Relaxed structures: Fddd TiGe2(010) on Fm-3m SrO(100)

3 cells of TiGe2(010) on 5 of SrO(100), with [10-1] along [001]; the film is strained by +2.2% and −1.4% in the plane and −0.1% along its normal. The learned potential PET-MAD placed the film on the substrate, for up to three pairs of terminations. DFT then relaxed up to 6 Å on each side of the interface, with the rest of the substrate held and the rest of the film rigid, and the same atoms of each slab alone.

The interface (36 Ge, 35 O, 35 Sr and 18 Ti atoms), relaxed in r2SCAN+rVV10:
124
Lattice="3.6408 3.6408 0 -10.9224 7.2816 0 0 0 43.2" pbc="T T F"
Sr 0 0 6.557
O -1.821 1.816 6.628
Sr -3.641 3.641 6.557
Sr 0 3.641 6.557
O -5.462 5.457 6.628
O -1.822 5.457 6.628
Sr -7.282 7.282 6.557
Sr -3.641 7.282 6.557
O -9.103 9.098 6.628
O -5.462 9.098 6.628
O -0.001 0.001 9.108
Sr -1.82 1.822 9.107
Sr 1.821 1.822 9.107
O -3.642 3.642 9.108
O -0.001 3.642 9.108
Sr -5.461 5.463 9.107
Sr -1.82 5.463 9.107
O -7.283 7.283 9.108
O -3.642 7.283 9.108
Sr -5.461 9.104 9.107
Sr 0 0 11.688
O -1.82 1.82 11.688
O 1.82 1.82 11.688
Sr -3.641 3.641 11.688
Sr 0 3.641 11.688
O -5.461 5.461 11.688
O -1.82 5.461 11.688
Sr -7.282 7.282 11.688
Sr -3.641 7.282 11.688
O -5.461 9.102 11.688
O 0 0 14.263
Sr -1.82 1.82 14.263
Sr 1.82 1.82 14.263
O -3.641 3.641 14.263
O 0 3.641 14.263
Sr -5.461 5.461 14.263
Sr -1.82 5.461 14.263
O -7.282 7.282 14.263
O -3.641 7.282 14.263
Sr -5.461 9.102 14.263
Sr 0 0 16.837
O -1.82 1.82 16.837
O 1.82 1.82 16.837
Sr -3.641 3.641 16.837
Sr 0 3.641 16.837
O -5.461 5.461 16.837
O -1.82 5.461 16.837
Sr -7.282 7.282 16.837
Sr -3.641 7.282 16.837
O -5.461 9.102 16.837
Sr -1.812 1.827 19.415
O -3.635 3.642 19.378
Sr -5.467 5.456 19.372
Sr -1.818 5.466 19.362
O -3.649 7.279 19.391
Sr -9.095 9.1 19.42
Sr -5.466 9.093 19.436
O 0.041 3.618 19.462
O -10.917 7.282 19.478
O -7.317 7.299 19.474
O -1.771 1.819 21.839
O -5.454 5.423 21.812
O -1.822 5.482 21.792
Sr -3.652 3.673 21.919
Sr -3.614 7.223 21.939
O -5.52 9.11 21.876
Sr 0.003 0.019 22.045
Sr -0.097 3.775 22.029
Sr -7.18 7.141 22.066
O -9.091 9.106 22.246
Ge 1.854 1.869 24.16
Ge -2.972 3.005 24.994
Ge -4.189 8.087 24.98
Ti -6.626 8.757 25.505
Ti -0.482 2.485 25.561
Ti -5.374 3.835 25.603
Ge 1.469 4.114 25.721
Ge -8.463 7.002 25.855
Ge -3.495 5.593 25.958
Ge -0.992 5.003 26.648
Ge -5.992 6.287 26.655
Ge 0.111 0.158 26.837
Ti 1.912 1.984 27.583
Ti -2.919 3.256 27.634
Ti -4.149 8.074 27.632
Ge -0.511 2.599 28.303
Ge -5.359 3.818 28.3
Ge -6.574 8.662 28.298
Ge 1.327 4.424 28.926
Ge -3.532 5.649 28.895
Ge -8.399 6.847 28.922
Ti -1.098 5.039 29.6
Ti -5.962 6.241 29.613
Ti 0.103 0.177 29.66
Ge 1.925 2 30.409
Ge -2.929 3.214 30.409
Ge -4.143 8.068 30.409
Ge -0.503 2.607 31.15
Ge -5.358 3.82 31.15
Ge -6.572 8.675 31.15
Ti 1.318 4.431 31.829
Ti -3.537 5.645 31.829
Ti -8.391 6.859 31.829
Ge 0.099 0.174 32.631
Ge -1.115 5.028 32.631
Ge -5.969 6.242 32.631
Ge 1.913 1.987 33.2
Ge -2.942 3.201 33.2
Ge -4.155 8.055 33.2
Ti -0.508 2.608 33.936
Ti -5.362 3.822 33.936
Ti -6.576 8.677 33.936
Ge 1.342 4.42 34.826
Ge -3.512 5.634 34.826
Ge -8.366 6.847 34.826
Ge -1.091 4.965 35.493
Ge -5.946 6.178 35.493
Ge -10.8 7.392 35.493
Ti 1.877 1.992 35.924
Ti -2.978 3.206 35.924
Ti -4.191 8.06 35.924
Ge -0.61 2.439 36.688
Ge -5.464 3.653 36.688
Ge -6.678 8.507 36.688

The strained slab of Fddd TiGe2(010) alone (36 Ge and 18 Ti atoms), relaxed in r2SCAN+rVV10:
54
Lattice="3.6408 3.6408 0 -10.9224 7.2816 0 0 0 25.6" pbc="T T F"
Ge 1.88 1.951 6.836
Ge -2.974 3.165 6.836
Ge -4.188 8.019 6.836
Ti -0.516 2.639 7.605
Ti -5.37 3.854 7.605
Ti -6.584 8.708 7.605
Ge 1.353 4.411 7.98
Ge -3.501 5.625 7.981
Ge -8.356 6.838 7.98
Ge 0.143 0.217 8.726
Ge -1.07 5.071 8.725
Ge -5.925 6.285 8.726
Ti 1.942 2.041 9.615
Ti -2.912 3.255 9.615
Ti -4.125 8.109 9.615
Ge -0.487 2.639 10.34
Ge -5.342 3.85 10.34
Ge -6.555 8.706 10.34
Ge 1.337 4.461 10.934
Ge -3.517 5.674 10.935
Ge -8.372 6.888 10.934
Ti 0.125 0.213 11.667
Ti -1.089 5.067 11.668
Ti -5.943 6.28 11.667
Ge 1.946 2.033 12.434
Ge -2.909 3.247 12.434
Ge -4.122 8.101 12.434
Ge -0.483 2.64 13.175
Ge -5.338 3.853 13.175
Ge -6.551 8.708 13.175
Ti 1.338 4.465 13.854
Ti -3.516 5.678 13.854
Ti -8.371 6.892 13.854
Ge 0.119 0.207 14.656
Ge -1.094 5.061 14.656
Ge -5.949 6.275 14.656
Ge 1.933 2.02 15.225
Ge -2.922 3.234 15.225
Ge -4.135 8.088 15.225
Ti -0.487 2.642 15.961
Ti -5.342 3.855 15.961
Ti -6.555 8.71 15.961
Ge 1.363 4.453 16.851
Ge -3.492 5.667 16.851
Ge -8.346 6.88 16.851
Ge 0.142 0.143 17.518
Ge -1.071 4.998 17.518
Ge -5.926 6.211 17.518
Ti 1.897 2.025 17.949
Ti -2.957 3.239 17.949
Ti -4.171 8.093 17.949
Ge -0.59 2.472 18.713
Ge -5.444 3.686 18.713
Ge -6.658 8.54 18.713
